Relaxed structures from a DFT study of iPrOH adsorbed on amorphous SiO2 with 2.1 OSiMe3 and 2.1 OH per nm²

They can include metastable forms and reference structures, such as a clean host or a free molecule. Learned potentials proposed many of the starting structures, and made any amorphous part.

A slab (C12H44O61Si32), relaxed in r2SCAN+rVV10 with the first 34 atoms held:
149
Lattice="12.0481 0 0 -0.1842 12.0409 0 0 0 35" pbc="T T F"
H 6.495 8.504 5
H 1.397 2.37 5.221
H 5.891 4.253 5.189
H 11.44 11.547 5.236
O 0.269 11.591 5.618
O 0.771 2.226 5.933
O 8.161 3.645 6.092
H 10.633 4.226 6.212
Si 6.606 3.958 6.436
Si 6.571 8.685 6.449
Si 0.771 0.764 6.654
O 7.192 10.182 6.744
H 2.94 4.14 6.884
Si 9.444 3.98 7.027
O 5.941 2.668 7.147
O 7.549 7.546 7.092
O 5.076 8.57 7.086
O 2.237 0.405 7.21
O 6.488 5.182 7.481
O 9.145 0.083 7.704
O 11.695 0.874 7.784
O 9.067 5.368 7.81
O 3.884 10.753 7.875
O 9.703 2.679 7.951
Si 7.654 6.183 7.968
Si 7.948 10.878 8
Si 3.326 0.06 8.346
Si 10.2 1.178 8.301
Si 4.285 9.267 8.312
O 8.806 9.659 8.647
O 2.967 8.441 8.835
O 6.863 11.426 9.101
O 5.329 9.28 9.562
O 2.308 11.819 9.685
Si 3.013 4.298 8.332
O 3.018 5.894 8.465
O 4.473 1.162 8.66
Si 5.365 2.515 8.667
O 4.381 3.743 8.989
O 1.802 3.609 9.165
O 7.302 6.467 9.513
Si 2.857 7.023 9.577
O 6.534 2.622 9.799
O 10.346 1.097 9.903
Si 9.181 9.465 10.216
O 1.419 6.795 10.293
O 10.669 9.998 10.46
O 11.731 3.27 10.566
O 4.138 7.034 10.586
Si 1.297 3.32 10.68
O 8.997 7.961 10.748
Si 7.099 11.502 10.699
O 9.044 3.165 10.786
Si 10.456 2.353 10.937
Si 4.98 8.395 10.92
O 7.959 0.864 11.047
Si 7.604 2.441 11.009
Si 7.663 7.054 10.968
Si 1.999 0.298 11.129
O 8.152 10.351 11.109
O 1.971 1.93 11.221
O 0.305 11.838 11.318
O 6.413 7.955 11.527
O 1.686 4.579 11.662
Si 11.428 10.602 11.747
O 5.837 11.35 11.703
Si 1.164 6.125 11.752
O 3.996 9.257 11.873
O 7.974 5.89 12.017
O 11.691 6.172 12.317
O 0.311 9.379 12.252
O 2.726 11.614 12.262
O 10.761 1.794 12.416
O 7.074 2.771 12.504
O 1.93 7.171 12.755
O 10.349 11.201 12.818
Si 3.358 10.283 12.952
H 7.869 10.241 13.211
Si 1.141 8.494 13.325
Si 5.922 11.336 13.349
Si 10.292 0.66 13.461
Si 8.499 5.721 13.548
O 9.218 4.26 13.601
O 8.742 0.978 13.782
O 9.653 6.862 13.836
O 7.13 10.351 13.825
O 6.206 0.781 13.934
Si 7.397 1.891 13.854
Si 11.235 6.569 13.851
O 2.279 9.496 13.887
O 4.546 10.739 13.936
H 9.85 4.144 14.319
O 0.016 7.905 14.336
O 7.31 5.886 14.607
O 11.158 0.74 14.809
H 4.331 3.24 14.906
H 1.876 3.387 14.906
O 11.588 5.363 14.855
H 5.104 4.829 15
H 7.124 6.779 15.001
H 7.034 8.967 15.051
O 7.363 2.752 15.193
H 10.22 9.759 15.345
H 0.434 2.58 15.512
C 4.807 3.956 15.583
H 2.464 6.322 15.581
H 4.821 8.589 15.613
O 6.865 8.251 15.689
C 1.211 3.303 15.768
H 8.841 10.747 15.841
H 1.058 10.767 15.872
C 9.863 10.46 16.104
Si 0.475 4.956 16.172
H 4.057 4.259 16.317
H 5.985 10.684 16.349
Si 10.966 11.951 16.256
Si 6.28 3.157 16.386
C 1.799 6.238 16.444
C 5.625 8.55 16.36
H 1.517 0.296 16.627
H 5.174 0.948 16.573
H 1.796 2.901 16.599
H 1.374 7.224 16.646
C 0.675 11.465 16.62
H 5.294 6.465 16.802
H 7.611 5.12 17.078
C 5.73 9.893 17.056
H 9.813 9.918 17.051
H 9.519 1.484 17.221
C 5.738 1.594 17.25
H 2.415 5.956 17.303
C 5.364 7.418 17.327
H 10.519 4.226 17.425
C 10.483 1.079 17.543
H 4.779 10.162 17.522
H 6.592 1.024 17.626
C 7.198 4.245 17.582
C 11.362 4.892 17.625
H 0.751 10.979 17.596
H 11.161 1.919 17.71
H 10.952 5.884 17.834
H 6.504 9.858 17.826
H 4.427 7.588 17.86
H 8.021 3.688 18.039
H 5.096 1.826 18.104
H 6.176 7.354 18.055
H 6.546 4.588 18.388
H 10.334 0.575 18.501
H 11.858 4.538 18.532

A slab (C12H44O61Si32), relaxed in r2SCAN+rVV10 with the first 34 atoms held:
149
Lattice="12.0481 0 0 -0.1842 12.0409 0 0 0 35" pbc="T T F"
H 6.495 8.504 5
H 1.397 2.37 5.221
H 5.891 4.253 5.189
H 11.44 11.547 5.236
O 0.269 11.591 5.618
O 0.771 2.226 5.933
O 8.161 3.645 6.092
H 10.633 4.226 6.212
Si 6.606 3.958 6.436
Si 6.571 8.685 6.449
Si 0.771 0.764 6.654
O 7.192 10.182 6.744
H 2.94 4.14 6.884
Si 9.444 3.98 7.027
O 5.941 2.668 7.147
O 7.549 7.546 7.092
O 5.076 8.57 7.086
O 2.237 0.405 7.21
O 6.488 5.182 7.481
O 9.145 0.083 7.704
O 11.695 0.874 7.784
O 9.067 5.368 7.81
O 3.884 10.753 7.875
O 9.703 2.679 7.951
Si 7.654 6.183 7.968
Si 7.948 10.878 8
Si 3.326 0.06 8.346
Si 10.2 1.178 8.301
Si 4.285 9.267 8.312
O 8.806 9.659 8.647
O 2.967 8.441 8.835
O 6.863 11.426 9.101
O 5.329 9.28 9.562
O 2.308 11.819 9.685
Si 3.015 4.298 8.332
O 3.023 5.894 8.465
O 4.473 1.162 8.66
Si 5.366 2.514 8.667
O 4.382 3.743 8.989
O 1.803 3.61 9.164
O 7.303 6.467 9.514
Si 2.859 7.022 9.577
O 6.535 2.62 9.799
O 10.345 1.095 9.904
Si 9.177 9.466 10.217
O 1.419 6.794 10.288
O 10.665 9.999 10.46
O 11.73 3.27 10.562
O 4.136 7.036 10.588
Si 1.296 3.319 10.678
Si 7.095 11.505 10.699
O 9.045 3.167 10.78
O 8.994 7.962 10.751
Si 10.455 2.353 10.934
Si 4.978 8.398 10.924
Si 7.605 2.444 11.009
Si 7.662 7.054 10.97
Si 1.994 0.296 11.128
O 7.957 0.866 11.054
O 8.145 10.351 11.109
O 1.967 1.929 11.22
O 0.299 11.836 11.315
O 6.412 7.956 11.53
O 1.682 4.579 11.66
Si 1.161 6.126 11.746
Si 11.42 10.604 11.748
O 5.826 11.358 11.693
O 3.996 9.26 11.878
O 7.969 5.892 12.022
O 11.683 6.174 12.303
O 0.294 9.379 12.264
O 2.716 11.608 12.262
O 10.758 1.799 12.416
O 7.083 2.786 12.504
O 1.921 7.173 12.751
O 10.336 11.207 12.812
Si 3.352 10.282 12.957
H 7.841 10.227 13.188
Si 1.135 8.493 13.328
Si 5.908 11.352 13.34
Si 10.288 0.664 13.461
O 9.214 4.241 13.619
Si 8.493 5.699 13.551
O 8.743 0.992 13.796
Si 11.233 6.559 13.84
O 9.649 6.841 13.842
O 7.113 10.359 13.812
O 6.204 0.797 13.918
Si 7.396 1.905 13.856
O 2.269 9.497 13.89
O 4.533 10.763 13.934
H 9.939 4.17 14.251
O 0.012 7.891 14.338
O 7.307 5.837 14.615
H 6.522 8.867 14.694
O 11.162 0.727 14.805
O 11.596 5.334 14.82
H 6.846 6.709 14.752
H 4.291 3.198 14.886
H 5.036 4.797 15.016
H 1.847 3.34 15.137
O 7.339 2.755 15.201
O 6.109 8.117 15.157
H 10.361 9.692 15.35
H 0.349 2.568 15.643
C 4.751 3.908 15.58
H 2.379 6.305 15.72
H 8.902 10.633 15.679
C 1.109 3.292 15.941
C 9.905 10.399 16.047
H 1.081 10.853 15.954
Si 0.362 4.963 16.227
H 3.993 4.187 16.315
Si 10.931 11.941 16.252
Si 6.231 3.118 16.383
H 6.665 10.456 16.436
H 5.202 0.866 16.519
C 1.676 6.238 16.554
C 6.211 8.34 16.578
H 4.941 10.078 16.58
H 1.252 7.231 16.72
C 0.636 11.516 16.7
H 1.444 0.369 16.763
H 1.615 2.914 16.834
H 5.373 6.383 16.91
H 7.23 8.071 16.895
C 5.941 9.794 16.914
H 4.199 7.706 16.958
H 9.792 9.89 17.009
H 9.364 1.397 17.118
H 7.517 5.093 17.107
C 5.718 1.529 17.217
C 5.213 7.411 17.233
H 10.308 4.273 17.329
H 2.251 5.966 17.443
C 10.325 1.037 17.497
H 6.582 0.99 17.616
C 7.109 4.212 17.604
C 11.129 4.949 17.578
H 10.951 1.908 17.7
H 10.703 5.946 17.719
H 0.68 11.006 17.665
H 6.006 9.951 17.993
H 5.041 1.728 18.053
H 7.933 3.667 18.073
H 5.31 7.451 18.32
H 10.143 0.527 18.447
H 6.439 4.543 18.401
H 11.549 4.627 18.534

A slab (C12H44O61Si32), relaxed in r2SCAN+rVV10 with the first 34 atoms held:
149
Lattice="12.0481 0 0 -0.1842 12.0409 0 0 0 35" pbc="T T F"
H 6.495 8.504 5
H 1.397 2.37 5.221
H 5.891 4.253 5.189
H 11.44 11.547 5.236
O 0.269 11.591 5.618
O 0.771 2.226 5.933
O 8.161 3.645 6.092
H 10.633 4.226 6.212
Si 6.606 3.958 6.436
Si 6.571 8.685 6.449
Si 0.771 0.764 6.654
O 7.192 10.182 6.744
H 2.94 4.14 6.884
Si 9.444 3.98 7.027
O 5.941 2.668 7.147
O 7.549 7.546 7.092
O 5.076 8.57 7.086
O 2.237 0.405 7.21
O 6.488 5.182 7.481
O 9.145 0.083 7.704
O 11.695 0.874 7.784
O 9.067 5.368 7.81
O 3.884 10.753 7.875
O 9.703 2.679 7.951
Si 7.654 6.183 7.968
Si 7.948 10.878 8
Si 3.326 0.06 8.346
Si 10.2 1.178 8.301
Si 4.285 9.267 8.312
O 8.806 9.659 8.647
O 2.967 8.441 8.835
O 6.863 11.426 9.101
O 5.329 9.28 9.562
O 2.308 11.819 9.685
Si 3.008 4.298 8.334
O 2.998 5.893 8.483
O 4.471 1.164 8.66
Si 5.363 2.516 8.665
O 4.379 3.746 8.988
O 1.797 3.601 9.159
O 7.313 6.462 9.519
Si 2.85 7.028 9.592
O 6.537 2.62 9.792
O 10.342 1.101 9.905
Si 9.195 9.473 10.212
O 1.419 6.808 10.328
O 10.673 10.031 10.458
O 11.733 3.272 10.573
O 4.14 7.033 10.592
Si 1.301 3.32 10.68
O 9.014 7.966 10.734
Si 7.097 11.481 10.702
O 9.041 3.162 10.802
Si 10.457 2.353 10.942
Si 4.977 8.404 10.92
Si 7.6 2.432 11.005
Si 7.672 7.075 10.964
Si 2.006 0.302 11.131
O 7.937 0.852 11.064
O 8.167 10.348 11.107
O 1.978 1.933 11.217
O 0.316 11.84 11.341
O 6.416 7.972 11.518
O 1.711 4.577 11.656
O 5.841 11.273 11.699
Si 1.177 6.115 11.783
O 3.958 9.258 11.841
Si 11.418 10.618 11.763
O 7.979 5.945 12.053
O 0.272 9.365 12.254
O 2.747 11.633 12.261
O 10.748 1.807 12.424
O 11.718 6.128 12.382
O 7.061 2.763 12.497
O 1.946 7.177 12.78
O 10.351 11.229 12.839
Si 3.356 10.286 12.937
Si 1.12 8.501 13.326
H 7.867 10.122 13.251
Si 5.94 11.251 13.349
Si 10.295 0.689 13.493
Si 8.403 5.879 13.626
O 8.746 1.025 13.833
Si 7.349 1.843 13.825
O 9.672 6.895 13.849
O 6.191 0.723 13.879
Si 11.244 6.548 13.907
H 4.045 7.211 13.93
O 2.251 9.522 13.862
O 7.154 10.325 13.867
O 4.543 10.701 13.933
H 4.346 2.938 14.037
O 8.964 4.406 13.984
H 4.867 4.603 14.339
H 6.378 6.75 14.379
O 4.816 7.544 14.408
O 0.029 7.903 14.356
O 7.189 6.249 14.607
H 8.443 3.953 14.666
O 11.168 0.781 14.833
C 4.523 3.683 14.818
O 11.646 5.398 14.944
O 7.191 2.735 15.162
H 3.562 3.884 15.296
H 10.542 9.681 15.31
H 3.778 8.885 15.585
C 4.387 7.988 15.72
H 1.293 11.014 15.709
H 2.678 6.662 15.778
H 9.083 10.562 15.773
H 6.234 9.065 15.933
Si 5.784 3.055 16.036
H 4.819 0.765 16.129
C 10.12 10.358 16.055
Si 11.1 11.93 16.237
H 0.882 3.066 16.277
C 3.555 6.911 16.386
H 9.738 3.477 16.495
H 4.146 6.005 16.525
C 5.629 8.355 16.499
C 0.86 11.601 16.522
H 1.607 0.494 16.596
Si 11.598 5.117 16.577
H 6.238 7.475 16.709
H 1.907 4.415 16.787
H 9.147 5.115 16.799
C 5.194 1.489 16.854
C 0.939 3.933 16.94
H 6.637 5.213 16.867
C 9.943 4.404 17.031
H 10.099 9.824 17.01
H 0.69 7.246 17.187
H 10.986 7.413 17.248
C 6.269 4.295 17.328
H 5.995 1.015 17.427
H 9.525 1.152 17.435
H 3.201 7.25 17.362
H 5.343 8.816 17.446
C 11.817 6.738 17.474
H 1.014 11.045 17.45
C 10.57 0.896 17.63
H 4.383 1.72 17.551
H 11.119 1.825 17.786
H 0.906 3.576 17.973
H 7.06 3.889 17.963
H 5.421 4.545 17.971
H 9.893 4.191 18.103
H 10.604 0.326 18.563
H 11.833 6.584 18.556

A slab (C12H44O61Si32), relaxed in r2SCAN+rVV10 with the first 34 atoms held:
149
Lattice="12.0481 0 0 -0.1842 12.0409 0 0 0 35" pbc="T T F"
H 6.495 8.504 5
H 1.397 2.37 5.221
H 5.891 4.253 5.189
H 11.44 11.547 5.236
O 0.269 11.591 5.618
O 0.771 2.226 5.933
O 8.161 3.645 6.092
H 10.633 4.226 6.212
Si 6.606 3.958 6.436
Si 6.571 8.685 6.449
Si 0.771 0.764 6.654
O 7.192 10.182 6.744
H 2.94 4.14 6.884
Si 9.444 3.98 7.027
O 5.941 2.668 7.147
O 7.549 7.546 7.092
O 5.076 8.57 7.086
O 2.237 0.405 7.21
O 6.488 5.182 7.481
O 9.145 0.083 7.704
O 11.695 0.874 7.784
O 9.067 5.368 7.81
O 3.884 10.753 7.875
O 9.703 2.679 7.951
Si 7.654 6.183 7.968
Si 7.948 10.878 8
Si 3.326 0.06 8.346
Si 10.2 1.178 8.301
Si 4.285 9.267 8.312
O 8.806 9.659 8.647
O 2.967 8.441 8.835
O 6.863 11.426 9.101
O 5.329 9.28 9.562
O 2.308 11.819 9.685
Si 3.016 4.299 8.332
O 3.03 5.895 8.465
O 4.473 1.161 8.66
Si 5.366 2.513 8.667
O 4.38 3.741 8.99
O 1.801 3.615 9.163
O 7.299 6.471 9.511
Si 2.862 7.023 9.577
O 6.533 2.62 9.8
O 10.344 1.095 9.903
Si 9.178 9.468 10.217
O 1.42 6.792 10.284
O 10.664 10.006 10.458
O 11.729 3.271 10.559
O 4.136 7.039 10.592
Si 1.294 3.322 10.676
O 9 7.962 10.747
Si 7.098 11.5 10.702
O 9.044 3.167 10.774
Si 10.454 2.355 10.931
Si 4.981 8.399 10.926
Si 7.606 2.443 11.008
Si 7.666 7.056 10.963
Si 1.991 0.3 11.124
O 7.954 0.865 11.053
O 8.149 10.349 11.111
O 1.967 1.932 11.216
O 0.294 11.846 11.311
O 6.416 7.953 11.53
O 1.68 4.579 11.662
Si 1.159 6.126 11.742
Si 11.421 10.61 11.745
O 5.838 11.345 11.708
O 4.001 9.265 11.88
O 7.984 5.882 12
O 0.3 9.384 12.25
O 11.68 6.177 12.295
O 2.708 11.61 12.259
O 10.753 1.803 12.413
O 7.093 2.788 12.505
O 1.917 7.172 12.749
O 10.345 11.209 12.821
Si 3.347 10.286 12.954
Si 1.13 8.495 13.318
H 7.848 10.218 13.345
Si 5.903 11.35 13.355
Si 10.294 0.669 13.462
Si 8.504 5.678 13.528
O 9.238 4.227 13.61
O 8.745 0.982 13.8
Si 11.232 6.562 13.833
O 9.646 6.827 13.839
O 6.206 0.801 13.915
Si 7.403 1.903 13.856
O 2.265 9.496 13.884
O 7.056 10.326 13.886
O 4.514 10.781 13.939
H 9.981 4.173 14.222
O 0.002 7.901 14.326
O 7.301 5.803 14.574
H 6.736 6.622 14.582
H 6.207 8.745 14.591
O 11.177 0.754 14.799
H 4.295 3.221 14.757
O 11.606 5.344 14.817
H 5.042 4.817 14.906
O 5.778 7.916 14.866
H 1.868 3.36 14.979
O 7.34 2.755 15.201
H 10.338 9.744 15.343
C 4.738 3.93 15.463
H 0.401 2.578 15.557
H 2.432 6.324 15.591
C 1.178 3.296 15.823
H 8.936 10.716 15.803
H 1.138 10.816 15.815
H 3.59 8.682 16.138
C 9.957 10.446 16.088
H 3.958 4.213 16.174
Si 0.445 4.96 16.176
Si 11.032 11.959 16.24
Si 6.186 3.149 16.329
C 5.609 7.936 16.301
H 5.129 0.912 16.469
C 1.763 6.246 16.453
H 5.309 6.911 16.542
H 4.795 9.927 16.484
H 1.582 0.342 16.58
H 1.332 7.231 16.639
H 7.716 7.587 16.648
C 0.753 11.5 16.574
H 1.735 2.901 16.677
C 4.502 8.895 16.694
H 7.223 9.286 16.756
H 7.415 5.154 17.043
C 6.925 8.26 16.985
H 9.902 9.915 17.042
H 9.563 1.445 17.244
C 5.638 1.576 17.173
H 2.376 5.981 17.319
H 10.448 4.257 17.374
C 10.54 1.059 17.547
H 0.852 11.007 17.544
H 6.488 1.032 17.593
C 6.999 4.285 17.555
C 11.282 4.929 17.589
H 11.201 1.913 17.713
H 10.867 5.925 17.763
H 4.291 8.811 17.763
H 4.946 1.79 17.992
H 7.809 3.776 18.084
H 6.828 8.168 18.069
H 6.284 4.635 18.305
H 10.417 0.542 18.502
H 11.748 4.595 18.52

A slab (C9H36O60Si32), relaxed in r2SCAN+rVV10 with the first 34 atoms held:
137
Lattice="12.0481 0 0 -0.1842 12.0409 0 0 0 31" pbc="T T F"
H 6.495 8.504 5
H 1.397 2.37 5.221
H 5.891 4.253 5.189
H 11.44 11.547 5.236
O 0.269 11.591 5.618
O 0.771 2.226 5.933
O 8.161 3.645 6.092
H 10.633 4.226 6.212
Si 6.606 3.958 6.436
Si 6.571 8.685 6.449
Si 0.771 0.764 6.654
O 7.192 10.182 6.744
H 2.94 4.14 6.884
Si 9.444 3.98 7.027
O 5.941 2.668 7.147
O 7.549 7.546 7.092
O 5.076 8.57 7.086
O 2.237 0.405 7.21
O 6.488 5.182 7.481
O 9.145 0.083 7.704
O 11.695 0.874 7.784
O 9.067 5.368 7.81
O 3.884 10.753 7.875
O 9.703 2.679 7.951
Si 7.654 6.183 7.968
Si 7.948 10.878 8
Si 3.326 0.06 8.346
Si 10.2 1.178 8.301
Si 4.285 9.267 8.312
O 8.806 9.659 8.647
O 2.967 8.441 8.835
O 6.863 11.426 9.101
O 5.329 9.28 9.562
O 2.308 11.819 9.685
Si 3.013 4.297 8.332
O 3.021 5.893 8.464
O 4.473 1.162 8.659
Si 5.366 2.514 8.667
O 4.38 3.742 8.989
O 1.8 3.611 9.163
O 7.299 6.468 9.513
Si 2.859 7.022 9.575
O 6.535 2.622 9.798
O 10.343 1.096 9.905
Si 9.186 9.471 10.214
O 1.419 6.794 10.287
O 10.674 10.003 10.459
O 11.729 3.269 10.566
O 4.139 7.034 10.585
Si 1.296 3.319 10.678
O 9 7.963 10.742
Si 7.094 11.493 10.705
O 9.041 3.163 10.791
Si 10.454 2.352 10.937
Si 4.975 8.4 10.921
Si 7.599 2.438 11.013
Si 7.662 7.066 10.959
Si 2.001 0.297 11.131
O 7.946 0.861 11.058
O 8.159 10.352 11.105
O 1.969 1.93 11.218
O 0.308 11.836 11.329
O 6.408 7.953 11.53
O 1.687 4.579 11.659
Si 1.167 6.126 11.746
O 5.841 11.317 11.711
Si 11.418 10.609 11.755
O 3.985 9.253 11.873
O 7.974 5.904 12.015
O 11.691 6.169 12.311
O 0.281 9.376 12.274
O 2.732 11.616 12.262
O 10.754 1.805 12.422
O 7.073 2.784 12.505
O 1.927 7.177 12.749
O 10.331 11.216 12.813
Si 3.362 10.286 12.957
Si 1.139 8.497 13.328
H 7.901 10.243 13.303
Si 5.936 11.306 13.366
Si 10.281 0.672 13.469
Si 8.503 5.744 13.538
O 9.158 4.271 13.692
O 8.738 1.009 13.807
Si 11.247 6.565 13.845
O 9.664 6.866 13.828
O 6.199 0.772 13.907
Si 7.372 1.894 13.857
O 2.271 9.504 13.884
O 7.125 10.33 13.868
O 4.546 10.728 13.943
H 9.917 4.213 14.285
O 0.031 7.886 14.349
O 7.288 5.963 14.59
H 6.856 6.821 14.58
O 11.157 0.735 14.811
H 4.247 3.26 14.82
O 11.573 5.334 14.829
H 5.02 4.838 15.016
O 7.285 2.759 15.194
H 1.835 3.374 15.174
H 10.34 9.721 15.324
C 4.707 3.937 15.545
H 0.343 2.569 15.642
H 2.301 6.347 15.842
H 8.894 10.631 15.772
H 1.092 10.838 15.919
C 1.084 3.301 15.964
C 9.922 10.403 16.067
H 3.942 4.211 16.275
Si 0.299 4.952 16.259
Si 10.953 11.941 16.255
Si 6.162 3.117 16.363
H 5.109 0.876 16.48
H 1.48 0.366 16.697
C 1.573 6.25 16.651
C 0.667 11.515 16.664
H 1.121 7.229 16.817
H 1.581 2.919 16.86
H 9.878 9.864 17.018
H 7.405 5.115 17.09
H 9.414 1.404 17.171
C 5.629 1.529 17.184
H 10.219 4.203 17.265
C 10.381 1.033 17.526
H 6.487 0.98 17.579
C 7.006 4.23 17.588
C 11.015 4.892 17.556
H 2.123 5.976 17.556
H 0.734 11.02 17.636
H 11.018 1.896 17.726
H 10.563 5.878 17.695
H 4.953 1.73 18.019
H 7.832 3.712 18.083
H 6.311 4.558 18.364
H 10.214 0.514 18.472
H 11.4 4.564 18.525
